Relaxed structures: CuIn3P2Te2

In CuIn3P2Te2, every Cu atom was replaced by Li or Au. Each began in the structure of CuIn3P2Te2, and the atoms and the lattice relaxed within its symmetry.

CuIn3P2Te2 (P-4m2), relaxed in HSE06 (VASP):
{"group": "P-4m2", "cell": {"a": 4.28, "c": 12.208}, "sites": [["Cu", "1a", 0, 0, 0], ["In", "1d", 0, 0, 0.5], ["In", "2f", 0.5, 0.5, 0.2649], ["P", "2g", 0, 0.5, 0.3824], ["Te", "2g", 0, 0.5, 0.8813]]}

CuIn3P2Te2 (P-4m2), relaxed in LDA (SIESTA):
{"group": "P-4m2", "cell": {"a": 4.241, "c": 11.994}, "sites": [["Cu", "1a", 0, 0, 0], ["In", "1d", 0, 0, 0.5], ["In", "2f", 0.5, 0.5, 0.2631], ["P", "2g", 0, 0.5, 0.3812], ["Te", "2g", 0, 0.5, 0.8862]]}

LiIn3P2Te2 (P-4m2), relaxed in r2SCAN (VASP):
{"group": "P-4m2", "cell": {"a": 4.301, "c": 12.571}, "sites": [["In", "1d", 0, 0, 0.5], ["In", "2f", 0.5, 0.5, 0.2731], ["Li", "1a", 0, 0, 0], ["P", "2g", 0, 0.5, 0.3866], ["Te", "2g", 0, 0.5, 0.8675]]}

LiIn3P2Te2 (P-4m2), relaxed in HSE06 (VASP):
{"group": "P-4m2", "cell": {"a": 4.288, "c": 12.594}, "sites": [["In", "1d", 0, 0, 0.5], ["In", "2f", 0.5, 0.5, 0.2728], ["Li", "1a", 0, 0, 0], ["P", "2g", 0, 0.5, 0.3864], ["Te", "2g", 0, 0.5, 0.8673]]}

LiIn3P2Te2 (P-4m2), relaxed in LDA (SIESTA):
{"group": "P-4m2", "cell": {"a": 4.253, "c": 12.3}, "sites": [["In", "1d", 0, 0, 0.5], ["In", "2f", 0.5, 0.5, 0.2698], ["Li", "1a", 0, 0, 0], ["P", "2g", 0, 0.5, 0.3848], ["Te", "2g", 0, 0.5, 0.8727]]}

AuIn3P2Te2 (P-4m2), unstable to distortion according to a learned potential, relaxed in HSE06 (VASP):
{"group": "P-4m2", "cell": {"a": 4.322, "c": 12.513}, "sites": [["Au", "1a", 0, 0, 0], ["In", "1d", 0, 0, 0.5], ["In", "2f", 0.5, 0.5, 0.2732], ["P", "2g", 0, 0.5, 0.3865], ["Te", "2g", 0, 0.5, 0.8682]]}

AuIn3P2Te2 (P-4m2), unstable to distortion according to a learned potential, relaxed in LDA (SIESTA):
{"group": "P-4m2", "cell": {"a": 4.295, "c": 12.334}, "sites": [["Au", "1a", 0, 0, 0], ["In", "1d", 0, 0, 0.5], ["In", "2f", 0.5, 0.5, 0.2732], ["P", "2g", 0, 0.5, 0.3861], ["Te", "2g", 0, 0.5, 0.8698]]}
